Relaxed structures: Fd-3m SrPd2(100) on Cmce Bi2TeO6(010)

1 cell of SrPd2(100) on 1 of Bi2TeO6(010), with [01-1] along [100]; the film is strained by −3.0% and −3.2% in the plane and +4.0% along its normal. The learned potential PET-MAD placed the film on the substrate, for up to three pairs of terminations. DFT then relaxed up to 6 Å on each side of the interface, with the rest of the substrate held and the rest of the film rigid, and the same atoms of each slab alone.

The interface (12 Bi, 36 O, 12 Pd, 6 Sr and 6 Te atoms), relaxed in r2SCAN+rVV10:
72
Lattice="5.362 0 0 0 5.3732 0 0 0 50.4" pbc="T T F"
O 1.271 0.973 6.62
O 3.954 1.718 6.618
Bi 2.907 0.309 7.669
Bi 0.225 2.377 7.677
O 5.21 0.562 8.943
O 2.529 2.119 8.945
O 4.227 3.772 10.261
O 1.545 4.285 10.26
Te 5.325 0.004 10.751
Te 2.643 2.679 10.752
O 3.744 1.099 11.218
O 1.063 1.587 11.215
O 2.681 3.08 12.589
O 0 4.98 12.589
Bi 0 2.739 13.603
Bi 2.681 5.321 13.603
O 1.341 1.343 14.909
O 4.021 1.343 14.909
O 1.341 4.03 14.871
O 4.021 4.03 14.871
Bi 0 0.052 16.177
Bi 2.681 2.635 16.177
O 2.681 0.393 17.191
O 0 2.293 17.191
O 1.341 4.03 18.571
O 4.021 4.03 18.571
Te 2.681 0 19.012
Te 0 2.687 19.012
O 1.341 1.343 19.454
O 4.021 1.343 19.454
O 0 3.08 20.834
O 2.681 4.98 20.834
Bi 2.681 2.739 21.848
Bi 0 5.321 21.848
O 1.341 4.03 23.116
O 4.021 4.03 23.116
O 1.341 1.343 23.154
O 4.021 1.343 23.154
Bi 2.681 0.052 24.422
Bi 0 2.635 24.422
O 0 0.393 25.436
O 2.681 2.293 25.436
O 4.289 3.793 26.815
O 1.62 4.274 26.84
Te 2.718 2.688 27.266
Te 0.029 5.365 27.264
O 3.818 1.086 27.724
O 1.148 1.587 27.737
O 2.84 3.189 29.079
O 0.137 4.854 29.07
Bi 2.31 5.21 30.077
Bi 5.03 2.84 30.499
O 1.307 3.83 31.327
O 3.932 4.443 31.341
Pd 4.337 0.94 32.517
Pd 1.584 0.994 32.675
Sr 2.715 3.626 33.236
Pd 0.044 2.396 34.541
Pd 0.133 5.056 34.652
Sr 2.81 0.989 35.49
Pd 1.441 3.648 36.591
Pd 4.108 3.672 36.588
Sr 0.109 0.98 37.534
Pd 2.784 2.308 38.601
Pd 2.783 4.997 38.601
Sr 0.099 3.653 39.585
Pd 1.445 0.966 40.653
Pd 4.117 0.966 40.656
Sr 2.779 3.648 41.555
Pd 0.103 2.339 42.633
Pd 0.103 4.964 42.625
Sr 2.786 0.961 43.809

The strained slab of Fd-3m SrPd2(100) alone (12 Pd and 6 Sr atoms), relaxed in r2SCAN+rVV10:
18
Lattice="5.362 0 0 0 5.3732 0 0 0 25.6" pbc="T T F"
Pd 1.444 0.939 7.247
Pd 4.147 0.939 7.249
Sr 2.795 3.627 7.529
Pd 0.116 2.307 9.159
Pd 0.116 4.945 9.16
Sr 2.796 0.94 10.007
Pd 1.47 3.626 11.128
Pd 4.124 3.627 11.128
Sr 0.116 0.94 12.076
Pd 2.797 2.282 13.14
Pd 2.796 4.97 13.139
Sr 0.112 3.626 14.123
Pd 1.458 0.94 15.191
Pd 4.13 0.939 15.194
Sr 2.792 3.621 16.093
Pd 0.116 2.312 17.172
Pd 0.116 4.937 17.164
Sr 2.799 0.934 18.347

The interface (12 Bi, 36 O, 12 Pd, 6 Sr and 6 Te atoms), relaxed in r2SCAN+rVV10:
72
Lattice="5.362 0 0 0 5.3732 0 0 0 51.2" pbc="T T F"
O 1.271 0.973 6.556
O 3.954 1.718 6.554
Bi 2.907 0.309 7.605
Bi 0.225 2.377 7.614
O 5.21 0.562 8.879
O 2.529 2.119 8.881
O 4.227 3.772 10.197
O 1.545 4.285 10.196
Te 5.325 0.004 10.688
Te 2.643 2.679 10.689
O 3.744 1.099 11.154
O 1.063 1.587 11.151
O 2.681 3.08 12.525
O 0 4.98 12.525
Bi 0 2.739 13.539
Bi 2.681 5.321 13.539
O 1.341 1.343 14.845
O 4.021 1.343 14.845
O 1.341 4.03 14.807
O 4.021 4.03 14.807
Bi 0 0.052 16.113
Bi 2.681 2.635 16.113
O 2.681 0.393 17.127
O 0 2.293 17.127
O 1.341 4.03 18.507
O 4.021 4.03 18.507
Te 2.681 0 18.948
Te 0 2.687 18.948
O 1.341 1.343 19.39
O 4.021 1.343 19.39
O 0 3.08 20.77
O 2.681 4.98 20.77
Bi 2.681 2.739 21.784
Bi 0 5.321 21.784
O 1.341 1.343 23.09
O 4.021 1.343 23.09
O 1.341 4.03 23.052
O 4.021 4.03 23.052
Bi 2.681 0.052 24.358
Bi 0 2.635 24.358
O 0 0.393 25.372
O 2.681 2.293 25.372
O 4.487 3.662 26.85
O 1.694 4.348 26.769
Te 2.725 2.687 27.207
Te 0.057 5.31 27.196
O 3.836 0.784 27.839
O 1.095 1.447 27.797
O 0.442 4.711 29.097
O 3.071 3.559 29.618
Bi 2.395 0.14 29.936
Bi 5.048 3.345 30.516
O 1.21 4.633 31.63
O 4.016 4.868 31.632
Pd 5.349 0.435 32.952
Sr 2.64 4.058 33.344
Pd 1.339 1.505 34.884
Pd 3.987 1.515 34.87
Sr 5.335 4.193 35.711
Pd 2.666 0.136 36.837
Pd 2.665 2.835 36.881
Sr 5.345 1.51 37.841
Pd 1.325 4.203 38.861
Pd 4.006 4.203 38.861
Sr 2.663 1.516 39.883
Pd 5.348 0.181 40.853
Pd 5.347 2.884 40.89
Sr 2.663 4.196 41.952
Pd 1.319 1.535 42.831
Pd 4.007 1.531 42.825
Sr 5.344 4.121 44.32
Pd 2.664 0.234 44.687

The strained slab of Fd-3m SrPd2(100) alone (12 Pd and 6 Sr atoms), relaxed in r2SCAN+rVV10:
18
Lattice="5.362 0 0 0 5.3732 0 0 0 25.6" pbc="T T F"
Pd 0.038 4.876 6.966
Sr 2.718 3.389 7.34
Pd 1.388 0.835 8.81
Pd 4.048 0.836 8.807
Sr 0.037 3.501 9.706
Pd 2.719 2.198 10.76
Pd 2.72 4.867 10.788
Sr 0.037 0.83 11.77
Pd 1.38 3.512 12.793
Pd 4.061 3.512 12.793
Sr 2.718 0.824 13.815
Pd 0.04 2.193 14.822
Pd 0.041 4.863 14.785
Sr 2.718 3.505 15.884
Pd 1.374 0.844 16.762
Pd 4.062 0.84 16.757
Sr 0.036 3.43 18.252
Pd 2.719 4.916 18.619

The interface (12 Bi, 36 O, 12 Pd, 6 Sr and 6 Te atoms), relaxed in r2SCAN+rVV10:
72
Lattice="5.362 0 0 0 5.3732 0 0 0 51.2" pbc="T T F"
O 1.271 0.973 6.578
O 3.954 1.718 6.576
Bi 2.907 0.309 7.627
Bi 0.225 2.377 7.635
O 5.21 0.562 8.9
O 2.529 2.119 8.903
O 4.227 3.772 10.219
O 1.545 4.285 10.218
Te 5.325 0.004 10.709
Te 2.643 2.679 10.71
O 3.744 1.099 11.176
O 1.063 1.587 11.173
O 2.681 3.08 12.547
O 0 4.98 12.547
Bi 0 2.739 13.561
Bi 2.681 5.321 13.561
O 1.341 4.03 14.828
O 4.021 4.03 14.828
O 1.341 1.343 14.867
O 4.021 1.343 14.867
Bi 0 0.052 16.134
Bi 2.681 2.635 16.134
O 2.681 0.393 17.148
O 0 2.293 17.148
O 1.341 4.03 18.529
O 4.021 4.03 18.529
Te 2.681 0 18.97
Te 0 2.687 18.97
O 1.341 1.343 19.412
O 4.021 1.343 19.412
O 0 3.08 20.792
O 2.681 4.98 20.792
Bi 2.681 2.739 21.806
Bi 0 5.321 21.806
O 1.341 1.343 23.112
O 4.021 1.343 23.112
O 1.341 4.03 23.074
O 4.021 4.03 23.074
Bi 2.681 0.052 24.38
Bi 0 2.635 24.38
O 0 0.393 25.394
O 2.681 2.293 25.394
O 1.647 4.292 26.845
O 4.339 3.761 26.871
Te 0.048 0.001 27.245
Te 2.722 2.693 27.234
O 3.854 1.126 27.788
O 1.161 1.592 27.777
O 2.889 3.302 29.12
O 0.21 4.768 29.149
Bi 5.075 2.862 30.004
Bi 2.407 4.949 30.453
O 1.228 3.574 31.434
O 3.967 3.96 31.46
Sr 5.299 3.883 33.382
Pd 1.303 1.096 34.791
Pd 3.949 1.113 34.808
Sr 2.628 3.785 35.751
Pd 5.318 2.452 36.749
Pd 5.315 5.138 36.756
Sr 2.635 1.102 37.783
Pd 1.298 3.79 38.758
Pd 3.975 3.791 38.758
Sr 5.317 1.104 39.804
Pd 2.638 2.457 40.779
Pd 2.636 5.124 40.782
Sr 5.316 3.791 41.884
Pd 1.312 1.108 42.728
Pd 3.967 1.107 42.726
Sr 2.632 3.795 44.35
Pd 5.317 2.444 44.656
Pd 5.316 5.139 44.65

The strained slab of Fd-3m SrPd2(100) alone (12 Pd and 6 Sr atoms), relaxed in r2SCAN+rVV10:
18
Lattice="5.362 0 0 0 5.3732 0 0 0 25.6" pbc="T T F"
Sr 5.327 3.787 7.253
Pd 1.322 1.098 8.428
Pd 3.969 1.098 8.429
Sr 2.646 3.784 9.516
Pd 5.327 2.444 10.398
Pd 5.327 5.125 10.399
Sr 2.645 1.097 11.483
Pd 1.303 3.784 12.441
Pd 3.989 3.785 12.44
Sr 5.326 1.097 13.493
Pd 2.648 2.45 14.467
Pd 2.645 5.117 14.471
Sr 5.325 3.784 15.573
Pd 1.322 1.101 16.417
Pd 3.976 1.099 16.414
Sr 2.641 3.788 18.039
Pd 5.326 2.437 18.345
Pd 5.326 5.132 18.338
